Relaxed structures from a DFT study of a Si dangling bond (backed by three Si) near the interface of Al2O3 on Si(001)

They can include metastable forms and reference structures, such as a clean host or a free molecule. Learned potentials proposed many of the starting structures, and made any amorphous part.

A reaction's end (Al54H5O94Si104, net moment 1 μB), relaxed in r2SCAN:
257
Lattice="10.8885 0 0 0 10.8885 0 0.0498 0.3116 31.9149" pbc="T T T"
O 1.438 4.258 0.034
O 4.057 7.115 0.136
H 7.059 9.497 0.119
Si 5.262 0.27 0.443
Si 8.363 2.577 0.537
Si 0.234 5.302 0.534
Si 5.112 5.921 0.539
Si 8.034 8.474 0.538
Si 10.705 0.432 0.677
Si 2.571 3.204 0.675
Si 3.036 8.264 0.714
Si 6.832 1.385 1.842
Si 6.828 6.946 1.846
Si 1.38 6.971 1.813
Si 1.444 1.555 1.935
Si 9.555 4.164 1.869
Si 9.534 9.676 1.891
Si 4.105 4.345 1.983
Si 4.253 9.719 2.014
Si 5.515 2.871 3.183
Si 8.202 5.575 3.187
Si 0.055 8.321 3.207
Si 8.181 0.12 3.3
Si 2.802 0.165 3.272
Si 0.014 2.857 3.303
Si 2.709 5.665 3.308
Si 5.564 8.308 3.324
Si 9.554 1.493 4.647
Si 4.146 1.551 4.605
Si 6.856 4.225 4.58
Si 1.378 4.254 4.639
Si 4.121 6.986 4.641
Si 9.559 6.959 4.569
Si 1.409 9.682 4.595
Si 6.877 9.656 4.699
Si 0.048 0.139 5.972
Si 5.485 0.168 5.988
Si 2.763 2.889 5.972
Si 8.2 2.881 5.979
Si 0.021 5.616 5.978
Si 5.487 5.588 5.95
Si 2.765 8.341 5.985
Si 8.24 8.293 6.009
Si 1.403 1.51 7.334
Si 4.129 4.245 7.324
Si 9.56 4.244 7.341
Si 6.844 6.937 7.341
Si 1.405 6.97 7.34
Si 9.595 9.676 7.348
Si 6.849 1.523 7.356
Si 4.117 9.693 7.35
Si 2.75 0.15 8.709
Si 8.228 0.15 8.7
Si 0.032 2.869 8.695
Si 5.477 2.895 8.694
Si 2.776 5.6 8.689
Si 8.206 5.594 8.711
Si 0.057 8.332 8.708
Si 5.485 8.317 8.696
Si 4.119 1.521 10.035
Si 1.402 4.238 10.037
Si 9.567 6.987 10.05
Si 9.568 1.511 10.093
Si 6.847 4.235 10.07
Si 4.134 6.948 10.073
Si 1.393 9.682 10.095
Si 6.864 9.674 10.051
Si 5.516 0.187 11.37
Si 2.744 2.855 11.39
Si 8.174 2.862 11.445
Si 0.041 5.621 11.375
Si 5.534 5.617 11.446
Si 2.759 8.3 11.426
Si 8.212 8.324 11.443
Si 0.027 0.144 11.479
Si 4.16 4.182 12.7
Si 9.537 4.296 12.715
Si 4.179 9.694 12.679
Si 1.402 1.524 12.813
Si 6.827 1.488 12.844
Si 1.378 6.939 12.789
Si 6.903 6.97 12.86
Si 9.52 9.684 12.859
Si 2.819 5.524 14.015
Si 10.841 2.946 14.064
Si 5.526 8.427 14.107
Si 2.85 10.995 14.068
Si 5.445 2.866 14.174
Si 8.27 5.575 14.238
Si 10.874 8.279 14.177
Si 8.148 0.15 14.284
Si 4.145 6.979 15.265
Si 1.44 4.195 15.373
Si 1.431 9.68 15.379
Si 9.495 1.663 15.53
Si 6.822 4.199 15.546
Si 4.096 1.475 15.567
Si 9.594 6.945 15.697
Si 6.762 9.685 15.727
Si 0.455 0.61 16.426
Si 2.157 2.288 16.58
Si 2.669 8.143 16.625
Si 5.679 5.908 16.652
Si 0.516 5.809 16.768
Si 7.967 8.101 17.04
Si 5.587 0.433 17.104
Si 7.949 2.733 17.052
O 1.572 7.02 17.174
O 6.845 6.904 17.302
O 6.96 1.387 17.519
H 4.88 5.367 17.768
O 3.598 8.726 17.799
H 0.142 0.321 17.854
O 2.203 2.36 18.244
O 0.429 5.039 18.213
O 8.512 8.755 18.409
O 8.283 3.356 18.481
O 5.188 0.377 18.743
Al 1.616 0.858 19.291
Al 1.072 3.632 19.253
O 1.508 10.033 19.28
Al 7.022 0.892 19.417
Al 3.743 8.275 19.458
O 8.784 0.617 19.607
O 2.515 4.679 19.585
O 5.445 7.63 19.594
O 0.345 2.059 19.683
O 5.439 4.703 19.827
Al 1.173 6.055 19.753
O 7.933 5.627 19.862
Al 8.65 9.644 19.942
Al 6.27 6.17 20.026
O 2.26 7.481 20.006
O 10.702 7.213 20.095
Al 7.628 3.789 20.151
O 6.584 2.301 20.324
O 6.909 10.172 20.33
Al 4.439 0.207 20.43
Al 0.867 8.788 20.358
O 2.895 1.052 20.517
Al 9.834 1.611 20.631
Al 3.919 4.433 20.57
O 0.299 4.685 20.585
Al 9.131 6.644 20.707
O 4.289 9.399 20.715
O 10.18 9.636 20.807
Al 6.034 8.71 20.985
O 8.09 8.118 21.095
O 9.075 3.145 21.164
O 4.143 3.042 21.627
O 6.114 6.635 21.78
O 5.23 0.737 21.936
O 10.623 0.939 22.044
O 3.418 5.505 21.996
Al 2.824 1.913 22.066
Al 5.857 2.506 22.071
O 6.936 4.066 22.058
Al 10.444 4.445 22.148
O 1.391 9.222 22.113
O 9.093 5.701 22.236
O 1.534 3.118 22.379
Al 10.653 10.043 22.52
Al 4.662 6.474 22.749
O 6.229 9.143 22.75
O 7.376 1.675 22.911
Al 8.219 8.452 22.899
Al 6.678 10.937 22.916
Al 8.334 3.126 22.976
Al 2.183 4.652 22.969
O 0.729 5.611 23.061
Al 7.234 5.584 23.103
O 10.009 8.311 23.183
O 2.191 0.895 23.339
O 3.995 7.97 23.268
O 8.363 10.225 23.26
O 10.079 3.177 23.448
Al 2.442 8.779 23.409
Al 0.436 1.815 23.512
O 5.302 2.738 23.968
O 5.498 5.577 23.983
Al 10.916 6.998 23.954
O 7.666 7.155 23.966
O 10.759 10.831 24.247
O 7.962 4.355 24.313
Al 4.998 9.181 24.287
O 3.005 4.133 24.418
O 5.747 10.835 24.511
O 1.48 7.848 24.572
Al 4.762 4.213 24.706
O 3.218 9.761 24.734
Al 9.147 10.491 24.846
Al 2.164 0.457 25.093
Al 5.088 1.432 25.093
O 1.051 2.068 25.296
O 10.255 6.171 25.364
Al 8.877 5.071 25.601
O 3.461 1.59 25.709
Al 7.416 7.684 25.658
O 5.728 8.297 25.657
O 8.568 9.055 25.71
Al 2.316 3.184 25.85
O 8.573 0.614 26.202
Al 2.028 8.452 26.19
O 1.449 10.233 26.429
O 4.494 4.352 26.483
O 1.85 4.936 26.523
O 7.721 6.098 26.454
O 5.892 2.032 26.562
O 9.882 4.23 26.817
O 3.492 7.444 26.76
Al 0.285 5.763 26.923
Al 3.385 5.711 27.058
Al 7.364 1.378 27.184
O 0.831 7.534 27.176
Al 5.2 8.112 27.426
Al 8.241 9.76 27.379
O 2.723 2.909 27.734
Al 4.73 2.877 27.667
O 7.274 8.293 27.688
Al 0.417 10.862 27.731
Al 9.688 2.974 27.987
O 9.954 9.723 27.965
O 7.976 2.658 28.175
Al 7.636 6.598 28.184
O 7.056 10.899 28.23
O 10.625 1.516 28.331
O 5.676 6.553 28.278
O 4.693 9.43 28.385
O 9.493 6.841 28.467
Al 10.66 8.131 28.471
O 4.425 1.364 28.743
O 0.549 5.215 28.686
O 3.328 5.283 28.843
Al 2.698 1.539 28.931
O 5.611 3.784 28.949
Al 1.929 4.185 28.899
O 1.801 10.932 28.924
Al 5.446 10.772 29.113
O 7.984 5.233 29.305
Al 5.011 5.407 29.417
Al 7.292 3.648 29.521
Al 9.841 5.383 29.59
O 9.923 3.508 29.682
O 1.652 2.676 29.902
O 0.599 8.544 29.879
Al 10.854 2.058 30.177
Al 1.405 9.928 30.362
O 5.62 10.993 30.845
O 0.391 0.412 31.023
O 5.518 5.553 31.04
O 8.682 8.194 31.043
O 7.542 3.156 31.138
O 10.305 6.039 31.149
H 9.388 7.519 31.126
H 3.433 2.959 31.477
O 2.63 9.611 31.483
O 9.779 1.969 31.882

A reaction's end (Al54H5O94Si104, net moment 1 μB), relaxed in r2SCAN:
257
Lattice="10.8885 0 0 0 10.8885 0 0.0498 0.3116 31.9149" pbc="T T T"
O 1.441 4.23 0.038
O 3.991 7.051 0.127
H 6.058 8.714 0.131
Si 8.36 2.571 0.537
Si 0.225 5.281 0.525
Si 5.078 5.887 0.538
Si 5.9 10.469 0.496
Si 7.664 8.704 0.576
Si 10.678 0.421 0.667
Si 2.547 3.168 0.698
Si 3.009 8.232 0.713
Si 6.853 1.344 1.84
Si 6.799 6.918 1.83
Si 1.353 6.95 1.809
Si 9.461 9.673 1.835
Si 9.553 4.15 1.873
Si 1.408 1.533 1.953
Si 4.082 4.319 1.989
Si 4.256 9.668 2.006
Si 2.812 0.153 3.247
Si 5.505 2.838 3.16
Si 8.2 5.569 3.175
Si 0.005 8.312 3.162
Si 8.192 0.115 3.321
Si 10.883 2.843 3.319
Si 2.69 5.654 3.307
Si 5.545 8.267 3.339
Si 4.144 1.532 4.6
Si 1.369 4.239 4.64
Si 6.844 4.208 4.557
Si 9.547 6.951 4.562
Si 1.393 9.662 4.553
Si 9.549 1.482 4.668
Si 4.101 6.957 4.654
Si 6.869 9.633 4.692
Si 5.479 5.563 5.947
Si 0.053 0.118 5.963
Si 5.479 0.147 5.983
Si 2.758 2.871 5.966
Si 8.183 2.872 5.977
Si 0.011 5.606 5.971
Si 2.741 8.329 5.972
Si 8.23 8.277 6.008
Si 1.399 1.493 7.329
Si 4.121 4.225 7.322
Si 9.548 4.235 7.336
Si 6.833 6.919 7.336
Si 1.391 6.958 7.336
Si 4.101 9.676 7.34
Si 9.592 9.66 7.34
Si 6.838 1.508 7.352
Si 2.743 0.135 8.706
Si 8.223 0.137 8.691
Si 0.023 2.856 8.685
Si 5.467 2.877 8.693
Si 2.767 5.587 8.681
Si 8.196 5.581 8.71
Si 0.046 8.317 8.707
Si 5.472 8.301 8.687
Si 4.11 1.505 10.034
Si 1.392 4.225 10.029
Si 9.557 6.973 10.048
Si 6.855 9.661 10.041
Si 9.56 1.499 10.086
Si 6.837 4.22 10.067
Si 4.125 6.934 10.068
Si 1.385 9.668 10.091
Si 5.51 0.172 11.365
Si 2.734 2.842 11.385
Si 8.166 2.849 11.441
Si 0.033 5.607 11.37
Si 5.525 5.603 11.442
Si 2.75 8.287 11.422
Si 8.201 8.312 11.438
Si 0.018 0.132 11.474
Si 4.15 4.17 12.695
Si 9.529 4.284 12.711
Si 4.171 9.681 12.675
Si 1.393 1.513 12.809
Si 6.819 1.475 12.84
Si 1.369 6.926 12.785
Si 6.893 6.958 12.856
Si 9.509 9.674 12.854
Si 2.811 5.513 14.011
Si 10.832 2.934 14.06
Si 5.517 8.415 14.104
Si 2.842 10.984 14.064
Si 5.436 2.854 14.17
Si 8.261 5.564 14.233
Si 10.865 8.269 14.172
Si 8.139 0.139 14.282
Si 4.136 6.968 15.263
Si 1.43 4.186 15.368
Si 1.421 9.67 15.374
Si 9.486 1.652 15.527
Si 6.812 4.188 15.541
Si 4.087 1.465 15.565
Si 9.584 6.936 15.693
Si 6.752 9.674 15.725
Si 0.447 0.601 16.423
Si 2.148 2.28 16.577
Si 5.671 5.897 16.649
Si 2.66 8.134 16.621
Si 0.507 5.801 16.762
Si 7.94 2.724 17.048
Si 7.958 8.092 17.038
Si 5.577 0.424 17.103
O 1.563 7.012 17.172
O 6.837 6.893 17.303
O 6.951 1.378 17.518
H 4.87 5.356 17.765
O 3.587 8.721 17.795
H 0.134 0.314 17.852
O 2.192 2.355 18.241
O 0.419 5.033 18.208
O 8.504 8.748 18.405
O 8.274 3.349 18.476
O 5.179 0.37 18.742
Al 1.608 0.854 19.289
Al 1.06 3.629 19.25
O 1.502 10.029 19.281
Al 7.014 0.886 19.415
Al 3.733 8.274 19.454
O 8.776 0.612 19.606
O 2.504 4.675 19.584
O 5.436 7.63 19.589
O 0.337 2.055 19.684
Al 1.165 6.053 19.746
O 5.428 4.703 19.822
O 7.924 5.622 19.856
Al 8.644 9.639 19.939
Al 6.262 6.168 20.017
O 2.252 7.477 20.004
Al 7.621 3.784 20.146
O 10.694 7.212 20.089
O 6.575 2.297 20.32
O 6.903 10.167 20.329
Al 4.429 0.204 20.43
Al 0.861 8.785 20.357
O 2.886 1.05 20.516
Al 9.825 1.606 20.631
Al 3.91 4.433 20.566
O 0.285 4.685 20.579
Al 9.125 6.637 20.7
O 4.279 9.395 20.715
O 10.174 9.634 20.808
Al 6.024 8.707 20.983
O 8.086 8.114 21.089
O 9.067 3.14 21.161
O 4.134 3.041 21.623
O 6.106 6.635 21.772
O 5.223 0.734 21.934
O 10.613 0.938 22.047
O 3.412 5.506 21.993
Al 2.812 1.916 22.061
Al 5.849 2.504 22.067
O 6.928 4.064 22.052
Al 10.44 4.444 22.147
O 1.386 9.217 22.114
O 9.085 5.697 22.23
O 1.523 3.124 22.374
Al 10.651 10.041 22.521
Al 4.656 6.474 22.746
O 6.221 9.142 22.749
O 7.369 1.674 22.907
Al 8.216 8.453 22.887
Al 6.672 10.935 22.915
Al 8.327 3.124 22.971
Al 2.178 4.654 22.967
O 0.724 5.614 23.057
Al 7.227 5.581 23.091
O 10.003 8.311 23.185
O 2.179 0.902 23.337
O 3.992 7.966 23.279
O 8.356 10.222 23.262
O 10.071 3.178 23.447
Al 2.439 8.781 23.413
Al 0.428 1.816 23.513
O 5.295 2.739 23.963
O 5.493 5.578 23.979
Al 10.915 7 23.954
O 7.656 7.156 23.951
O 10.756 10.822 24.249
O 7.953 4.356 24.307
Al 4.991 9.185 24.293
O 2.998 4.134 24.415
O 5.745 10.836 24.512
O 1.475 7.852 24.578
Al 4.755 4.214 24.703
O 3.217 9.774 24.724
Al 9.142 10.485 24.847
Al 2.157 0.459 25.092
Al 5.081 1.434 25.089
O 1.044 2.071 25.294
O 10.249 6.172 25.358
Al 8.874 5.069 25.591
Al 7.405 7.681 25.632
O 3.454 1.593 25.708
O 5.728 8.308 25.677
O 8.545 9.052 25.719
Al 2.31 3.187 25.85
O 8.574 0.619 26.191
Al 2.007 8.449 26.203
O 7.717 6.11 26.439
O 1.447 10.232 26.434
O 4.488 4.358 26.48
O 1.846 4.942 26.521
O 5.887 2.036 26.556
O 9.873 4.231 26.809
O 3.481 7.457 26.772
Al 0.277 5.761 26.922
Al 3.381 5.718 27.06
Al 7.365 1.385 27.169
O 0.809 7.532 27.18
Al 5.192 8.119 27.446
Al 8.237 9.761 27.384
O 2.719 2.914 27.732
Al 4.725 2.879 27.663
Al 0.416 10.861 27.742
O 7.275 8.302 27.76
Al 9.685 2.981 27.989
O 9.949 9.724 27.966
O 7.971 2.659 28.171
Al 7.633 6.584 28.167
O 7.05 10.906 28.211
O 10.626 1.521 28.33
O 5.665 6.545 28.266
O 4.706 9.425 28.434
O 9.471 6.854 28.486
Al 10.649 8.13 28.491
O 4.42 1.368 28.747
O 0.531 5.218 28.681
O 3.32 5.286 28.843
Al 2.693 1.55 28.934
O 5.606 3.78 28.945
Al 1.916 4.195 28.899
O 1.806 10.94 28.928
Al 5.454 10.795 29.119
O 7.965 5.231 29.299
Al 5.005 5.401 29.412
Al 7.287 3.641 29.524
Al 9.824 5.402 29.614
O 9.911 3.512 29.68
O 1.649 2.687 29.902
O 0.616 8.556 29.872
Al 10.85 2.068 30.178
H 7.548 8.739 30.286
Al 1.414 9.935 30.369
O 5.724 11.04 30.832
O 8.26 8.842 30.928
O 0.398 0.42 31.023
O 5.513 5.547 31.033
O 7.534 3.167 31.147
O 10.293 6.006 31.164
H 3.42 2.858 31.538
O 2.636 9.61 31.494
O 9.776 1.974 31.87

A reaction's end (Al54H5O94Si104, net moment 1 μB), relaxed in r2SCAN:
257
Lattice="10.8885 0 0 0 10.8885 0 0.0498 0.3116 31.9149" pbc="T T T"
O 4.047 7.064 0.088
Si 8.352 2.572 0.54
Si 0.287 5.324 0.517
Si 5.12 5.898 0.542
Si 5.994 10.443 0.507
Si 7.711 8.771 0.613
Si 10.659 0.438 0.719
Si 2.568 3.197 0.674
Si 3.051 8.211 0.713
Si 6.857 1.346 1.84
Si 9.562 4.185 1.81
Si 1.402 6.952 1.848
Si 6.813 6.974 1.828
Si 1.423 1.56 1.928
Si 9.484 9.677 1.869
Si 4.1 4.332 1.986
Si 4.285 9.691 1.974
Si 8.213 5.593 3.14
Si 2.826 0.169 3.214
Si 5.5 2.833 3.152
Si 0.023 8.307 3.173
Si 8.194 0.12 3.328
Si 10.89 2.872 3.274
Si 2.718 5.643 3.333
Si 5.532 8.279 3.347
Si 6.859 4.216 4.528
Si 1.409 9.681 4.54
Si 4.142 1.534 4.603
Si 9.56 1.507 4.648
Si 1.366 4.24 4.647
Si 9.553 6.949 4.566
Si 4.111 6.966 4.673
Si 6.865 9.645 4.704
Si 0.059 0.138 5.948
Si 5.496 5.562 5.94
Si 5.472 0.158 5.992
Si 2.76 2.868 5.968
Si 8.192 2.884 5.964
Si 0.01 5.613 5.979
Si 2.741 8.341 5.972
Si 8.235 8.278 6.006
Si 1.402 1.497 7.33
Si 6.845 1.52 7.343
Si 4.128 4.228 7.313
Si 9.553 4.237 7.337
Si 6.844 6.919 7.334
Si 1.392 6.968 7.334
Si 4.1 9.684 7.343
Si 9.598 9.672 7.326
Si 2.746 0.14 8.709
Si 8.23 0.146 8.682
Si 0.024 2.855 8.685
Si 5.471 2.882 8.689
Si 2.774 5.592 8.672
Si 8.204 5.585 8.711
Si 0.048 8.327 8.702
Si 5.474 8.301 8.681
Si 4.115 1.51 10.035
Si 1.398 4.229 10.026
Si 9.562 6.981 10.049
Si 6.86 9.665 10.033
Si 9.563 1.501 10.091
Si 6.842 4.225 10.068
Si 4.128 6.936 10.068
Si 1.386 9.674 10.095
Si 5.515 0.175 11.361
Si 2.738 2.847 11.383
Si 8.17 2.852 11.44
Si 0.039 5.612 11.366
Si 5.528 5.608 11.44
Si 2.753 8.289 11.419
Si 8.203 8.318 11.434
Si 0.02 0.136 11.477
Si 4.154 4.173 12.694
Si 9.534 4.288 12.708
Si 4.175 9.683 12.671
Si 1.397 1.517 12.808
Si 6.824 1.477 12.838
Si 1.373 6.93 12.784
Si 6.897 6.962 12.853
Si 9.512 9.676 12.854
Si 2.814 5.516 14.01
Si 10.836 2.939 14.06
Si 5.519 8.416 14.103
Si 2.847 10.985 14.061
Si 5.442 2.856 14.167
Si 8.266 5.569 14.231
Si 10.867 8.27 14.173
Si 8.144 0.143 14.282
Si 4.14 6.968 15.267
Si 1.435 4.191 15.371
Si 1.427 9.668 15.375
Si 9.493 1.656 15.53
Si 6.817 4.192 15.541
Si 4.093 1.466 15.561
Si 9.587 6.937 15.699
Si 6.757 9.673 15.723
Si 0.459 0.605 16.42
Si 2.156 2.283 16.571
Si 2.662 8.132 16.624
Si 5.675 5.898 16.653
Si 0.511 5.802 16.768
Si 7.945 2.728 17.045
Si 7.956 8.091 17.041
Si 5.584 0.423 17.093
O 1.568 7.011 17.194
O 6.834 6.895 17.325
O 6.955 1.38 17.521
H 4.875 5.357 17.77
O 3.586 8.722 17.804
H 0.156 0.327 17.856
O 2.198 2.356 18.241
O 0.424 5.034 18.222
O 8.494 8.748 18.418
O 8.266 3.342 18.486
O 5.191 0.369 18.744
Al 1.082 3.624 19.243
Al 1.609 0.853 19.276
O 1.505 10.027 19.296
Al 7.015 0.893 19.405
Al 3.725 8.277 19.46
O 8.778 0.614 19.61
O 2.525 4.676 19.578
O 5.426 7.625 19.613
O 0.345 2.059 19.689
Al 1.172 6.048 19.742
O 5.454 4.687 19.842
O 7.928 5.621 19.865
Al 8.641 9.646 19.939
Al 6.267 6.169 20.019
O 2.251 7.476 20.021
Al 7.608 3.785 20.142
O 10.695 7.204 20.098
O 6.577 2.289 20.337
Al 4.435 0.208 20.419
Al 0.858 8.778 20.356
O 6.903 10.181 20.353
O 2.891 1.052 20.51
Al 9.828 1.615 20.625
Al 3.922 4.425 20.567
O 0.324 4.674 20.601
Al 9.121 6.645 20.699
O 4.278 9.403 20.719
O 10.168 9.625 20.814
Al 6.019 8.717 20.981
O 8.075 8.114 21.096
O 9.067 3.149 21.168
O 4.138 3.041 21.64
O 6.113 6.613 21.788
O 5.207 0.736 21.945
O 10.613 0.935 22.044
O 3.409 5.496 21.999
Al 2.834 1.889 22.068
Al 5.851 2.5 22.075
O 6.929 4.055 22.075
Al 10.423 4.443 22.14
O 1.381 9.216 22.118
O 9.086 5.707 22.236
O 1.535 3.083 22.402
Al 10.651 10.041 22.515
Al 4.654 6.465 22.748
O 6.21 9.132 22.754
O 7.366 1.665 22.924
Al 8.211 8.444 22.89
Al 6.657 10.929 22.911
Al 8.323 3.119 22.98
Al 2.173 4.633 22.962
O 0.716 5.591 23.076
Al 7.224 5.58 23.098
O 9.999 8.314 23.19
O 2.204 0.862 23.346
O 3.987 7.965 23.276
O 8.334 10.211 23.278
O 10.069 3.174 23.45
Al 2.432 8.77 23.408
Al 0.432 1.82 23.501
Al 10.908 6.993 23.945
O 5.303 2.731 23.988
O 5.486 5.58 23.997
O 7.664 7.152 23.969
O 10.743 10.831 24.248
O 7.96 4.361 24.322
Al 4.997 9.165 24.29
O 3 4.12 24.413
O 5.721 10.824 24.514
O 1.469 7.84 24.571
Al 4.751 4.209 24.708
O 3.194 9.716 24.79
Al 9.136 10.479 24.842
Al 2.158 0.465 25.097
Al 5.084 1.426 25.11
O 1.049 2.064 25.297
O 10.248 6.199 25.378
Al 8.873 5.087 25.603
O 3.456 1.585 25.732
Al 7.42 7.679 25.651
O 5.738 8.295 25.668
O 8.586 9.039 25.735
Al 2.313 3.188 25.853
O 8.558 0.586 26.224
Al 2.063 8.487 26.154
O 1.423 10.262 26.427
O 4.472 4.334 26.491
O 1.851 4.946 26.497
O 7.718 6.111 26.471
O 5.879 2.015 26.592
O 9.89 4.253 26.817
O 3.492 7.436 26.762
Al 0.301 5.755 26.907
Al 3.376 5.701 27.063
Al 7.37 1.402 27.207
O 0.854 7.571 27.186
Al 5.185 8.11 27.424
Al 8.218 9.79 27.365
Al 4.704 2.865 27.685
O 7.276 8.318 27.735
Al 0.383 10.934 27.689
O 2.691 2.903 27.757
Al 9.69 3.034 28.02
O 9.954 9.765 27.992
O 7.981 2.695 28.183
Al 7.612 6.61 28.201
O 7.054 10.916 28.246
O 10.608 1.559 28.342
O 5.666 6.558 28.289
O 4.672 9.449 28.349
Al 10.597 8.157 28.36
O 9.476 6.87 28.477
O 0.556 5.239 28.675
O 4.388 1.352 28.784
Al 2.656 1.514 28.943
O 5.601 3.788 28.943
O 3.314 5.281 28.853
O 1.739 10.88 28.931
Al 1.915 4.181 28.962
Al 5.431 10.77 29.114
O 7.989 5.259 29.333
Al 4.997 5.407 29.431
Al 7.275 3.672 29.54
Al 9.85 5.437 29.623
O 9.939 3.567 29.709
O 1.628 2.645 29.924
O 0.432 8.505 29.952
Al 10.816 2.08 30.228
H 7.551 9.245 30.34
Al 1.347 9.961 30.409
H 0.236 7.744 30.571
O 5.74 10.861 30.82
O 8.124 8.727 30.919
O 0.35 0.399 31.035
O 5.54 5.523 31.04
O 7.532 3.133 31.129
O 10.489 6.216 31.082
O 2.584 9.461 31.41
H 3.447 2.915 31.498
O 9.774 1.982 31.839
O 1.519 4.571 31.88
